Relaxed structures: P6/mmm YCu5(0001) on Pm-3m RbCaF3(110)

5 cells of YCu5(0001) on 4 of RbCaF3(110), with [1-100] along [001]; the film is strained by +2.6% and +0.5% in the plane and −1.0% along its normal. The learned potential PET-MAD placed the film on the substrate, for up to three pairs of terminations. DFT then relaxed up to 6 Å on each side of the interface, with the rest of the substrate held and the rest of the film rigid, and the same atoms of each slab alone.

The interface (24 Ca, 75 Cu, 72 F, 24 Rb and 15 Y atoms), relaxed in r2SCAN+rVV10:
210
Lattice="-8.8753 0 0 -4.4376 -12.5516 0 0 0 43.2" pbc="T T F"
F -11.091 -10.573 6.736
F -6.654 -10.573 6.736
F -6.654 -4.297 6.736
F -2.216 -4.297 6.736
F -8.871 -6.553 7.636
F -4.434 -6.553 7.636
F -8.871 -0.277 7.636
F -4.434 -0.277 7.636
Ca -11.089 -12.459 7.759
Ca -6.652 -12.459 7.759
Rb -8.873 -9.45 7.843
Rb -4.435 -9.45 7.843
Ca -6.652 -6.183 7.759
Ca -2.214 -6.183 7.759
Rb -8.873 -3.174 7.843
Rb -4.435 -3.174 7.843
F -11.094 -7.995 9.123
F -6.656 -7.995 9.123
F -6.657 -1.719 9.123
F -2.219 -1.719 9.123
F -11.1 -11.253 9.57
F -6.662 -11.253 9.57
F -6.662 -4.977 9.57
F -2.224 -4.977 9.57
Ca -11.092 -9.427 10.86
F -8.874 -9.382 10.882
Ca -6.654 -9.427 10.86
F -4.436 -9.382 10.882
Ca -6.655 -3.151 10.86
Ca -2.217 -3.151 10.86
F -8.874 -3.106 10.882
F -4.436 -3.106 10.882
Rb -8.874 -6.304 10.954
Rb -4.436 -6.304 10.954
Rb -8.874 -0.028 10.954
Rb -4.436 -0.028 10.954
F -11.094 -10.983 12.451
F -6.657 -10.983 12.451
F -11.094 -7.845 12.451
F -6.657 -7.845 12.451
F -6.657 -4.707 12.451
F -2.219 -4.707 12.451
F -6.657 -1.569 12.451
F -2.219 -1.569 12.451
Rb -8.875 -9.414 14.021
Rb -4.438 -9.414 14.021
F -8.875 -6.276 14.021
Ca -6.656 -6.276 14.021
F -4.438 -6.276 14.021
Ca -2.219 -6.276 14.021
Rb -8.875 -3.138 14.021
Rb -4.438 -3.138 14.021
Ca -6.656 0 14.021
F -4.438 0 14.021
Ca -2.219 0 14.021
F 0 0 14.021
F -11.094 -10.983 15.589
F -6.657 -10.983 15.589
F -11.094 -7.845 15.589
F -6.657 -7.845 15.589
F -6.657 -4.707 15.589
F -2.219 -4.707 15.589
F -6.657 -1.569 15.589
F -2.219 -1.569 15.589
Ca -11.094 -9.414 17.158
F -8.875 -9.414 17.158
Ca -6.656 -9.414 17.158
F -4.438 -9.414 17.158
Rb -8.875 -6.276 17.158
Rb -4.438 -6.276 17.158
F -8.875 -3.138 17.158
Ca -6.657 -3.138 17.158
F -4.438 -3.138 17.158
Ca -2.219 -3.138 17.158
Rb -4.438 0 17.158
Rb 0 0 17.158
F -11.094 -10.983 18.727
F -6.657 -10.983 18.727
F -11.094 -7.845 18.727
F -6.657 -7.845 18.727
F -6.657 -4.707 18.727
F -2.219 -4.707 18.727
F -6.657 -1.569 18.727
F -2.219 -1.569 18.727
Rb -4.357 -9.414 20.247
Ca -11.1 -12.535 20.3
Rb -8.967 -9.411 20.252
Ca -6.665 -6.281 20.275
Ca -2.225 -6.268 20.295
F -8.877 -6.227 20.252
F -4.449 -6.231 20.256
Rb -8.911 -3.135 20.258
Rb -4.403 -3.131 20.253
F -8.878 -0.016 20.258
F -4.446 -0.021 20.262
Ca -2.225 -0.038 20.274
F -6.675 -7.97 21.739
F -11.095 -7.919 21.748
F -2.212 -1.781 21.675
F -11.106 -10.879 21.782
F -6.669 -11.261 22.037
F -2.225 -4.856 22.023
F -6.671 -4.817 22.025
F -6.665 -1.491 21.989
F -8.887 -9.425 23.114
F -4.456 -9.394 23.105
F -8.856 -3.128 23.115
F -4.467 -3.138 23.101
Rb -8.946 -12.52 23.242
Rb -8.803 -6.408 23.2
Rb -4.56 -6.408 23.184
Rb -8.864 -0.011 23.235
Ca -6.668 -9.515 23.319
Ca -2.226 -3.142 23.422
Ca -11.111 -9.31 23.471
Ca -6.658 -3.121 23.45
F -11.137 -7.026 24.521
F -2.271 -1.172 24.529
F -11.154 -11.311 24.555
F -6.719 -7.861 24.743
Y -2.304 -6.34 26.568
Cu -9.656 -3.775 26.638
Cu -3.842 -3.775 26.632
Cu -8.167 -1.351 26.649
Cu -5.324 -1.349 26.647
Y -11.181 -11.347 26.684
Cu -8.139 -11.081 26.667
Cu -5.354 -11.078 26.663
Cu -9.672 -8.856 26.721
Cu -3.813 -8.861 26.716
Cu -8.305 -6.052 26.716
Cu -5.185 -6.041 26.706
Y -2.304 -1.173 26.671
Y -6.742 -8.535 26.785
Y -6.75 -3.717 27.176
Cu -8.955 -12.505 28.56
Cu -4.54 -12.503 28.56
Cu -11.186 -8.748 28.647
Cu -8.98 -7.465 28.62
Cu -4.514 -7.464 28.616
Cu -2.312 -3.713 28.602
Cu -6.746 -11.248 28.674
Cu -8.957 -9.999 28.694
Cu -4.539 -9.998 28.69
Cu -6.745 -6.225 28.689
Cu -9.009 -4.962 28.724
Cu -4.489 -4.96 28.72
Cu -9.019 -2.446 28.657
Cu -4.478 -2.447 28.656
Cu -6.748 -1.179 28.697
Cu -8.255 -11.28 30.63
Cu -5.237 -11.277 30.631
Y -11.183 -11.233 30.625
Y -6.747 -8.762 30.645
Cu -9.694 -8.716 30.633
Cu -3.803 -8.717 30.632
Cu -8.232 -6.251 30.644
Cu -5.261 -6.247 30.644
Y -2.31 -6.226 30.617
Cu -9.727 -3.687 30.642
Cu -3.772 -3.694 30.642
Cu -8.262 -1.185 30.623
Cu -5.235 -1.185 30.623
Y -2.31 -1.19 30.632
Y -6.75 -3.706 30.756
Cu -8.967 -12.501 32.613
Cu -4.528 -12.5 32.612
Cu -6.748 -11.244 32.617
Cu -8.965 -9.99 32.612
Cu -4.529 -9.99 32.613
Cu -11.186 -8.734 32.617
Cu -8.967 -7.48 32.613
Cu -4.528 -7.48 32.612
Cu -6.748 -6.223 32.617
Cu -8.965 -4.969 32.612
Cu -4.529 -4.97 32.613
Cu -2.311 -3.713 32.617
Cu -8.967 -2.459 32.613
Cu -4.528 -2.459 32.612
Cu -6.748 -1.203 32.617
Y -11.186 -11.245 34.65
Cu -8.24 -11.242 34.576
Cu -5.255 -11.244 34.577
Cu -9.692 -8.734 34.577
Y -6.749 -8.735 34.65
Cu -3.802 -8.732 34.576
Cu -8.24 -6.222 34.576
Cu -5.255 -6.224 34.577
Y -2.311 -6.225 34.65
Cu -9.692 -3.713 34.577
Y -6.749 -3.714 34.65
Cu -3.802 -3.711 34.576
Cu -8.24 -1.201 34.576
Cu -5.255 -1.203 34.577
Y -2.311 -1.204 34.65
Cu -8.971 -12.496 36.5
Cu -4.533 -12.499 36.502
Cu -6.751 -11.247 36.478
Cu -8.971 -9.988 36.502
Cu -4.534 -9.986 36.5
Cu -11.189 -8.737 36.478
Cu -8.971 -7.475 36.5
Cu -4.533 -7.478 36.502
Cu -6.751 -6.226 36.478
Cu -8.971 -4.968 36.502
Cu -4.534 -4.965 36.5
Cu -2.313 -3.716 36.478
Cu -8.971 -2.455 36.5
Cu -4.533 -2.457 36.502
Cu -6.751 -1.206 36.478

The strained slab of P6/mmm YCu5(0001) alone (75 Cu and 15 Y atoms), relaxed in r2SCAN+rVV10:
90
Lattice="-8.8753 0 0 -4.4376 -12.5516 0 0 0 23.04" pbc="T T F"
Cu -8.282 -11.255 6.608
Cu -5.238 -11.244 6.609
Cu -9.677 -8.733 6.609
Cu -3.844 -8.745 6.609
Cu -8.282 -6.234 6.608
Cu -5.239 -6.223 6.609
Cu -9.677 -3.712 6.609
Cu -3.844 -3.723 6.609
Cu -8.283 -1.213 6.609
Cu -5.239 -1.202 6.608
Y -11.197 -11.249 6.804
Y -6.76 -8.739 6.804
Y -2.323 -6.228 6.804
Y -6.759 -3.718 6.805
Y -2.323 -1.207 6.804
Cu -8.979 -12.504 8.591
Cu -4.542 -12.505 8.59
Cu -6.76 -11.249 8.579
Cu -8.979 -9.994 8.59
Cu -4.541 -9.994 8.591
Cu -11.198 -8.739 8.58
Cu -8.979 -7.484 8.59
Cu -4.542 -7.484 8.59
Cu -6.76 -6.229 8.58
Cu -8.979 -4.974 8.59
Cu -4.542 -4.973 8.59
Cu -2.323 -3.719 8.58
Cu -8.979 -2.463 8.591
Cu -4.542 -2.463 8.589
Cu -6.76 -1.208 8.58
Cu -8.248 -11.251 10.57
Y -11.198 -11.249 10.585
Cu -5.272 -11.248 10.57
Cu -9.708 -8.738 10.57
Y -6.76 -8.738 10.585
Cu -3.811 -8.741 10.569
Cu -8.248 -6.23 10.569
Cu -5.271 -6.227 10.57
Y -2.322 -6.229 10.585
Cu -9.709 -3.717 10.57
Y -6.76 -3.718 10.584
Cu -3.811 -3.72 10.57
Cu -8.248 -1.209 10.57
Cu -5.271 -1.207 10.57
Y -2.322 -1.208 10.585
Cu -8.978 -12.505 12.547
Cu -4.539 -12.504 12.546
Cu -8.976 -9.994 12.546
Cu -4.541 -9.994 12.547
Cu -8.978 -7.484 12.547
Cu -4.539 -7.483 12.546
Cu -8.976 -4.973 12.546
Cu -4.541 -4.974 12.547
Cu -8.978 -2.463 12.547
Cu -4.539 -2.463 12.546
Cu -6.759 -11.248 12.551
Cu -11.197 -8.737 12.551
Cu -6.759 -6.227 12.551
Cu -2.322 -3.717 12.551
Cu -6.759 -1.206 12.551
Cu -8.251 -11.246 14.51
Cu -5.266 -11.248 14.511
Cu -9.703 -8.738 14.511
Cu -3.813 -8.736 14.51
Cu -8.251 -6.226 14.51
Cu -5.266 -6.227 14.511
Cu -9.704 -3.717 14.511
Cu -3.813 -3.715 14.51
Cu -8.251 -1.205 14.51
Cu -5.266 -1.207 14.511
Y -11.197 -11.249 14.584
Y -6.76 -8.739 14.584
Y -2.322 -6.228 14.584
Y -6.76 -3.718 14.584
Y -2.322 -1.208 14.584
Cu -8.982 -12.5 16.434
Cu -4.544 -12.502 16.436
Cu -6.762 -11.251 16.412
Cu -8.982 -9.992 16.436
Cu -4.545 -9.99 16.434
Cu -11.2 -8.741 16.412
Cu -8.982 -7.479 16.434
Cu -4.544 -7.482 16.436
Cu -6.762 -6.23 16.412
Cu -8.982 -4.971 16.436
Cu -4.545 -4.969 16.434
Cu -2.325 -3.72 16.412
Cu -8.982 -2.459 16.434
Cu -4.544 -2.461 16.436
Cu -6.762 -1.21 16.412

The interface (24 Ca, 75 Cu, 72 F, 24 Rb and 15 Y atoms), relaxed in r2SCAN+rVV10:
210
Lattice="-8.8753 0 0 -4.4376 -12.5516 0 0 0 43.2" pbc="T T F"
F -11.091 -10.573 6.83
F -6.654 -10.573 6.83
F -6.654 -4.297 6.83
F -2.216 -4.297 6.83
F -8.871 -6.553 7.729
F -4.434 -6.553 7.729
F -8.871 -0.277 7.729
F -4.434 -0.277 7.729
Ca -11.089 -12.459 7.853
Ca -6.652 -12.459 7.853
Rb -8.873 -9.45 7.936
Rb -4.435 -9.45 7.936
Ca -6.652 -6.183 7.853
Ca -2.214 -6.183 7.853
Rb -8.873 -3.174 7.936
Rb -4.435 -3.174 7.936
F -11.094 -7.995 9.216
F -6.656 -7.995 9.216
F -6.657 -1.719 9.216
F -2.219 -1.719 9.216
F -11.1 -11.253 9.664
F -6.662 -11.253 9.664
F -6.662 -4.977 9.664
F -2.224 -4.977 9.664
Ca -11.092 -9.427 10.953
F -8.874 -9.382 10.975
Ca -6.654 -9.427 10.953
F -4.436 -9.382 10.975
Rb -8.874 -6.304 11.047
Rb -4.436 -6.304 11.047
Ca -6.655 -3.151 10.953
Ca -2.217 -3.151 10.953
F -8.874 -3.106 10.975
F -4.436 -3.106 10.975
Rb -8.874 -0.028 11.047
Rb -4.436 -0.028 11.047
F -11.094 -10.983 12.545
F -6.657 -10.983 12.545
F -11.094 -7.845 12.545
F -6.657 -7.845 12.545
F -6.657 -4.707 12.545
F -2.219 -4.707 12.545
F -6.657 -1.569 12.545
F -2.219 -1.569 12.545
Rb -8.875 -9.414 14.114
Rb -4.438 -9.414 14.114
F -8.875 -6.276 14.114
Ca -6.656 -6.276 14.114
F -4.438 -6.276 14.114
Ca -2.219 -6.276 14.114
Rb -8.875 -3.138 14.114
Rb -4.438 -3.138 14.114
Ca -6.656 0 14.114
F -4.438 0 14.114
Ca -2.219 0 14.114
F 0 0 14.114
F -11.094 -10.983 15.683
F -6.657 -10.983 15.683
F -11.094 -7.845 15.683
F -6.657 -7.845 15.683
F -6.657 -4.707 15.683
F -2.219 -4.707 15.683
F -6.657 -1.569 15.683
F -2.219 -1.569 15.683
Ca -11.094 -9.414 17.252
F -8.875 -9.414 17.252
Ca -6.656 -9.414 17.252
F -4.438 -9.414 17.252
Rb -8.875 -6.276 17.252
Rb -4.438 -6.276 17.252
F -8.875 -3.138 17.252
Ca -6.657 -3.138 17.252
F -4.438 -3.138 17.252
Ca -2.219 -3.138 17.252
Rb -4.438 0 17.252
Rb 0 0 17.252
F -11.094 -10.983 18.821
F -6.657 -10.983 18.821
F -11.094 -7.845 18.821
F -6.657 -7.845 18.821
F -6.657 -4.707 18.821
F -2.219 -4.707 18.821
F -6.657 -1.569 18.821
F -2.219 -1.569 18.821
Rb -8.879 -9.426 20.343
F -8.879 -6.221 20.337
Rb -4.441 -3.151 20.346
Rb -8.878 -3.14 20.326
F -8.879 -12.497 20.387
F -4.441 -12.529 20.375
Rb -4.441 -9.413 20.357
Ca -11.099 -6.294 20.374
Ca -6.659 -6.293 20.374
F -4.441 -6.261 20.371
Ca -6.659 -0.006 20.393
Ca -2.224 -0.007 20.393
F -11.053 -8.064 21.729
F -6.707 -8.062 21.732
F -6.646 -1.772 21.757
F -2.237 -1.775 21.755
F -6.651 -4.877 22.106
F -2.239 -4.879 22.107
F -11.132 -11.155 22.164
F -6.634 -11.156 22.164
Rb -8.883 -6.319 23.239
F -8.883 -9.512 23.327
F -4.446 -9.379 23.29
Rb -4.448 -6.284 23.345
F -8.882 -3.208 23.265
F -4.445 -3.246 23.334
Rb -8.884 -0.08 23.316
Rb -4.449 -0.048 23.36
Ca -11.101 -9.351 23.511
Ca -6.664 -9.352 23.511
Ca -6.668 -3.134 23.486
Ca -2.221 -3.136 23.486
F -11.062 -7.332 24.494
F -6.711 -7.334 24.499
F -6.631 -1.209 24.584
F -2.272 -1.211 24.578
Cu -11.121 -6.915 26.458
Cu -6.712 -6.911 26.463
Cu -6.703 -1.863 26.505
Cu -2.267 -1.859 26.501
Cu -11.178 -11.862 26.581
Cu -6.661 -11.857 26.587
Cu -8.921 -10.632 26.577
Cu -4.482 -8.278 26.635
Cu -8.92 -5.524 26.621
Cu -6.712 -4.381 26.578
Cu -2.252 -4.38 26.582
Cu -4.482 -3.239 26.551
Cu -11.171 -9.455 26.665
Cu -6.675 -9.451 26.665
Cu -8.921 -0.528 26.703
Y -4.483 -10.659 28.412
Y -8.921 -8.142 28.417
Y -4.481 -5.631 28.353
Y -8.922 -3.126 28.374
Y -4.484 -0.635 28.416
Cu -10.361 -10.692 28.546
Cu -7.483 -10.692 28.547
Cu -6 -8.082 28.516
Cu -2.964 -8.08 28.514
Cu -10.45 -5.703 28.491
Cu -7.392 -5.701 28.49
Cu -5.983 -3.083 28.482
Cu -2.982 -3.08 28.483
Cu -7.37 -0.643 28.523
Cu -1.599 -0.645 28.524
Cu -6.702 -4.384 30.45
Cu -11.146 -11.918 30.494
Cu -6.701 -11.922 30.495
Cu -8.922 -10.662 30.511
Cu -11.143 -9.399 30.472
Cu -6.697 -9.402 30.473
Cu -4.483 -8.14 30.474
Cu -11.139 -6.889 30.509
Cu -6.707 -6.892 30.511
Cu -8.922 -5.637 30.455
Cu -2.265 -4.384 30.451
Cu -4.484 -3.135 30.458
Cu -6.698 -1.88 30.501
Cu -2.267 -1.883 30.5
Cu -8.922 -0.628 30.47
Y -4.484 -10.66 32.402
Y -8.922 -8.15 32.402
Y -4.484 -5.64 32.402
Y -8.922 -3.129 32.402
Y -4.484 -0.619 32.402
Cu -10.407 -10.66 32.465
Cu -7.436 -10.66 32.464
Cu -5.97 -8.15 32.465
Cu -2.998 -8.15 32.464
Cu -10.407 -5.64 32.465
Cu -7.436 -5.639 32.464
Cu -5.97 -3.129 32.465
Cu -2.998 -3.129 32.464
Cu -7.436 -0.619 32.464
Cu -1.532 -0.619 32.465
Cu -11.141 -11.917 34.441
Cu -6.703 -11.916 34.441
Cu -8.922 -10.661 34.445
Cu -11.141 -9.406 34.441
Cu -6.704 -9.406 34.441
Cu -4.485 -8.151 34.445
Cu -11.141 -6.896 34.441
Cu -6.703 -6.896 34.441
Cu -8.922 -5.64 34.445
Cu -6.704 -4.386 34.441
Cu -2.265 -4.385 34.441
Cu -4.485 -3.13 34.445
Cu -6.703 -1.875 34.441
Cu -2.266 -1.875 34.441
Cu -8.922 -0.62 34.445
Y -4.488 -10.663 36.18
Y -8.926 -8.153 36.18
Y -4.488 -5.642 36.18
Y -8.926 -3.132 36.18
Y -4.488 -0.622 36.18
Cu -10.426 -10.661 36.433
Cu -7.423 -10.663 36.434
Cu -5.988 -8.15 36.433
Cu -2.985 -8.152 36.434
Cu -10.426 -5.64 36.433
Cu -7.423 -5.642 36.434
Cu -5.988 -3.13 36.433
Cu -2.985 -3.132 36.434
Cu -7.423 -0.621 36.434
Cu -1.55 -0.619 36.433

The strained slab of P6/mmm YCu5(0001) alone (75 Cu and 15 Y atoms), relaxed in r2SCAN+rVV10:
90
Lattice="-8.8753 0 0 -4.4376 -12.5516 0 0 0 23.04" pbc="T T F"
Cu -11.149 -11.92 6.58
Cu -6.711 -11.92 6.584
Cu -8.93 -10.663 6.591
Cu -11.149 -9.409 6.584
Cu -6.711 -9.409 6.58
Cu -4.492 -8.153 6.591
Cu -11.149 -6.899 6.58
Cu -6.711 -6.899 6.584
Cu -8.93 -5.643 6.591
Cu -6.711 -4.389 6.58
Cu -2.274 -4.389 6.584
Cu -4.492 -3.132 6.591
Cu -6.711 -1.878 6.584
Cu -2.273 -1.879 6.58
Cu -8.93 -0.622 6.591
Y -4.492 -10.663 8.371
Y -8.93 -8.153 8.371
Y -4.492 -5.643 8.371
Y -8.93 -3.132 8.371
Y -4.492 -0.622 8.371
Cu -10.415 -10.665 8.518
Cu -7.445 -10.663 8.518
Cu -5.977 -8.155 8.518
Cu -3.007 -8.152 8.518
Cu -10.415 -5.644 8.518
Cu -7.445 -5.642 8.518
Cu -5.977 -3.134 8.518
Cu -3.007 -3.132 8.518
Cu -7.445 -0.622 8.518
Cu -1.539 -0.624 8.518
Cu -11.148 -11.919 10.481
Cu -6.71 -11.919 10.483
Cu -8.929 -10.664 10.483
Cu -11.148 -9.409 10.483
Cu -6.71 -9.409 10.481
Cu -4.491 -8.154 10.483
Cu -11.148 -6.898 10.481
Cu -6.71 -6.898 10.483
Cu -8.929 -5.643 10.483
Cu -6.71 -4.388 10.481
Cu -2.273 -4.388 10.483
Cu -4.491 -3.133 10.483
Cu -6.71 -1.878 10.483
Cu -2.272 -1.878 10.481
Cu -8.929 -0.623 10.483
Y -4.491 -10.664 12.402
Y -8.929 -8.154 12.402
Y -4.491 -5.644 12.402
Y -8.929 -3.133 12.402
Y -4.491 -0.623 12.402
Cu -10.414 -10.664 12.464
Cu -7.443 -10.664 12.463
Cu -5.976 -8.154 12.464
Cu -3.005 -8.154 12.463
Cu -10.414 -5.644 12.464
Cu -7.443 -5.643 12.463
Cu -5.977 -3.133 12.464
Cu -3.005 -3.133 12.463
Cu -7.443 -0.623 12.463
Cu -1.539 -0.623 12.464
Cu -11.148 -11.92 14.44
Cu -6.71 -11.92 14.441
Cu -8.929 -10.665 14.445
Cu -11.147 -9.41 14.441
Cu -6.71 -9.41 14.44
Cu -4.492 -8.154 14.445
Cu -11.148 -6.9 14.44
Cu -6.71 -6.9 14.441
Cu -8.929 -5.644 14.445
Cu -6.71 -4.389 14.44
Cu -2.272 -4.389 14.441
Cu -4.492 -3.134 14.445
Cu -6.71 -1.879 14.441
Cu -2.273 -1.879 14.44
Cu -8.929 -0.623 14.445
Y -4.495 -10.667 16.179
Y -8.933 -8.157 16.179
Y -4.495 -5.646 16.179
Y -8.933 -3.136 16.179
Y -4.495 -0.626 16.179
Cu -10.432 -10.665 16.432
Cu -7.429 -10.666 16.433
Cu -5.995 -8.154 16.432
Cu -2.992 -8.156 16.433
Cu -10.433 -5.644 16.432
Cu -7.429 -5.646 16.433
Cu -5.995 -3.134 16.432
Cu -2.992 -3.135 16.433
Cu -7.429 -0.625 16.433
Cu -1.557 -0.623 16.432
